Relaxed structures from a DFT study of the reaction SiH2Cl2(g) → SiH2Cl* + Cl* (dissociative adsorption) at two neighbouring top atoms (bare C and bare C) on otherwise H-covered 4H-SiC(000-1)

They can include metastable forms and reference structures, such as a clean host or a free molecule. Learned potentials proposed many of the starting structures, and made any amorphous part.

A slab (C48Cl2H24Si49), relaxed in r2SCAN+rVV10 with the first 36 atoms held:
123
Lattice="10.6518 0 0 -5.3259 9.2247 0 0 0 27.5" pbc="T T F"
H 3.551 0 6
H 8.877 0 6
H 0.888 1.538 6
H 6.213 1.538 6
H -1.775 3.075 6
H 3.551 3.075 6
H 0.888 4.612 6
H 6.213 4.612 6
H -1.775 6.15 6
H 3.551 6.15 6
H -4.438 7.687 6
H 0.888 7.687 6
Si 3.551 0 7.49
Si 8.877 0 7.49
Si 0.888 1.538 7.49
Si 6.213 1.538 7.49
Si -1.775 3.075 7.49
Si 3.551 3.075 7.49
Si 0.888 4.612 7.49
Si 6.213 4.612 7.49
Si -1.775 6.15 7.49
Si 3.551 6.15 7.49
Si -4.438 7.687 7.49
Si 0.888 7.687 7.49
C 0 0 8.117
C 5.326 0 8.117
C 2.663 1.538 8.117
C 7.989 1.538 8.117
C 0 3.075 8.117
C 5.326 3.075 8.117
C -2.663 4.612 8.117
C 2.663 4.612 8.117
C 0 6.15 8.117
C 5.326 6.15 8.117
C -2.663 7.687 8.117
C 2.663 7.687 8.117
Si 0 0 10.007
Si 5.325 0 10.009
Si 2.663 1.536 10.008
Si 7.987 1.537 10.007
Si 0 3.073 10.007
Si 5.326 3.075 10.007
Si -2.662 4.613 10.006
Si 2.664 4.612 10.007
Si 0 6.15 10.006
Si 5.327 6.151 10.007
Si -2.663 7.688 10.009
Si 2.662 7.688 10.007
C 3.55 0.001 10.648
C 8.875 0 10.64
C 0.889 1.535 10.644
C 6.211 1.537 10.645
C -1.776 3.074 10.638
C 3.552 3.073 10.643
C 0.888 4.612 10.637
C 6.214 4.613 10.637
C -1.775 6.151 10.641
C 3.551 6.15 10.638
C -4.437 7.69 10.644
C 0.886 7.687 10.643
Si 3.548 -0.001 12.534
Si 8.876 0 12.523
Si 0.888 1.533 12.529
Si 6.214 1.537 12.53
Si -1.775 3.073 12.52
Si 3.55 3.074 12.526
Si 0.887 4.615 12.518
Si 6.216 4.612 12.518
Si -1.777 6.149 12.525
Si 3.55 6.153 12.52
Si -4.437 7.689 12.53
Si 0.888 7.689 12.527
C 1.775 3.077 13.147
C 7.101 3.076 13.15
C -0.887 4.61 13.144
C 4.439 4.613 13.144
C 1.775 6.15 13.15
C 7.1 6.149 13.148
C 1.781 -0.001 13.177
C 7.102 0 13.156
C 4.434 1.535 13.174
C 9.763 1.537 13.151
C -0.889 7.69 13.164
C 4.438 7.688 13.151
Si 7.106 0 15.048
Si -0.888 1.537 15.043
Si 1.75 3.079 15.031
Si 7.101 3.077 15.041
Si -0.889 4.608 15.032
Si 4.45 4.635 15.027
Si 1.777 6.147 15.042
Si 7.098 6.146 15.038
Si 4.439 7.689 15.043
Si 1.775 -0.001 15.08
Si 4.447 1.52 15.07
Si -0.888 7.678 15.054
C 8.879 0 15.641
C 0.886 1.545 15.639
C 6.22 1.54 15.645
C -1.776 3.074 15.635
C 3.545 3.087 15.612
C 0.883 4.615 15.635
C 6.212 4.611 15.636
C -1.781 6.137 15.624
C 3.551 6.152 15.635
C 0.891 7.686 15.641
C 6.212 7.679 15.643
C -1.771 9.219 15.746
H 8.886 0 16.742
H 0.877 1.57 16.736
H 6.241 1.553 16.743
H -1.772 3.079 16.735
H 0.882 4.605 16.734
H 6.201 4.615 16.735
H -1.785 6.103 16.72
H 3.559 6.142 16.735
H 0.912 7.669 16.741
H 6.196 7.663 16.742
Cl 3.515 3.18 17.443
Si -1.603 9.049 17.596
H -1.273 7.655 17.975
H 4.784 0.669 18.178
Cl 2.006 0.181 18.713

A slab (C48Cl2H24Si49), relaxed in r2SCAN+rVV10 with the first 36 atoms held:
123
Lattice="10.6518 0 0 -5.3259 9.2247 0 0 0 27.5" pbc="T T F"
H 3.551 0 6
H 8.877 0 6
H 0.888 1.538 6
H 6.213 1.538 6
H -1.775 3.075 6
H 3.551 3.075 6
H 0.888 4.612 6
H 6.213 4.612 6
H -1.775 6.15 6
H 3.551 6.15 6
H -4.438 7.687 6
H 0.888 7.687 6
Si 3.551 0 7.49
Si 8.877 0 7.49
Si 0.888 1.538 7.49
Si 6.213 1.538 7.49
Si -1.775 3.075 7.49
Si 3.551 3.075 7.49
Si 0.888 4.612 7.49
Si 6.213 4.612 7.49
Si -1.775 6.15 7.49
Si 3.551 6.15 7.49
Si -4.438 7.687 7.49
Si 0.888 7.687 7.49
C 0 0 8.117
C 5.326 0 8.117
C 2.663 1.538 8.117
C 7.989 1.538 8.117
C 0 3.075 8.117
C 5.326 3.075 8.117
C -2.663 4.612 8.117
C 2.663 4.612 8.117
C 0 6.15 8.117
C 5.326 6.15 8.117
C -2.663 7.687 8.117
C 2.663 7.687 8.117
Si 0 0.001 10.006
Si 5.326 0 10.008
Si 2.664 1.538 10.009
Si 7.987 1.537 10.007
Si 0 3.075 10.007
Si 5.325 3.075 10.009
Si -2.664 4.613 10.006
Si 2.664 4.611 10.009
Si 0.001 6.149 10.007
Si 5.326 6.15 10.007
Si -2.662 7.689 10.007
Si 2.663 7.686 10.007
C 3.552 0.002 10.644
C 8.876 -0.001 10.637
C 0.889 1.54 10.643
C 6.211 1.537 10.644
C -1.777 3.076 10.637
C 3.551 3.075 10.648
C 0.889 4.61 10.644
C 6.211 4.612 10.643
C -1.775 6.15 10.637
C 3.551 6.148 10.644
C -4.438 7.689 10.637
C 0.888 7.686 10.639
Si 3.55 0.002 12.53
Si 8.875 -0.001 12.517
Si 0.888 1.537 12.528
Si 6.212 1.538 12.529
Si 3.551 3.073 12.533
Si 8.875 3.075 12.518
Si 0.889 4.613 12.529
Si 6.214 4.611 12.528
Si 3.549 6.149 12.529
Si -1.774 6.151 12.518
Si -4.438 7.688 12.518
Si 0.887 7.687 12.522
C 9.76 1.538 13.141
C -0.888 4.612 13.149
C -3.549 6.153 13.142
C -0.887 7.687 13.15
C 4.439 7.688 13.148
C 1.775 9.223 13.148
C 4.435 1.543 13.177
C 1.782 3.075 13.172
C 7.102 3.074 13.15
C 4.434 4.607 13.171
C 1.775 6.151 13.156
C -3.551 9.223 13.151
Si 9.757 1.537 15.027
Si 7.104 3.075 15.041
Si -0.893 4.611 15.039
Si -3.547 6.155 15.029
Si 1.773 6.153 15.047
Si -0.887 7.685 15.04
Si 4.441 7.691 15.037
Si -3.553 9.222 15.041
Si 1.776 9.222 15.037
Si 4.442 1.528 15.075
Si 1.765 3.072 15.065
Si 4.446 4.62 15.064
C 8.876 0 15.632
C 0.874 1.531 15.62
C 6.221 1.534 15.637
C -1.775 3.073 15.635
C 0.882 4.615 15.643
C 6.224 4.62 15.622
C -1.776 6.149 15.633
C 3.551 6.156 15.641
C -4.438 7.686 15.635
C 0.887 7.689 15.639
C -1.778 9.217 15.64
C 3.554 3.069 15.762
H 8.879 0.006 16.732
H 0.84 1.511 16.715
H 6.247 1.526 16.735
H 8.879 3.067 16.735
H 0.852 4.632 16.742
H 6.258 4.639 16.717
H -1.784 6.149 16.734
H 3.551 6.192 16.74
H -4.435 7.682 16.735
H 0.885 7.696 16.74
H -1.786 9.194 16.738
Si 3.478 3.214 17.595
H 2.805 4.445 18.048
Cl 2.478 1.704 18.61
Cl 5.293 3.246 18.604
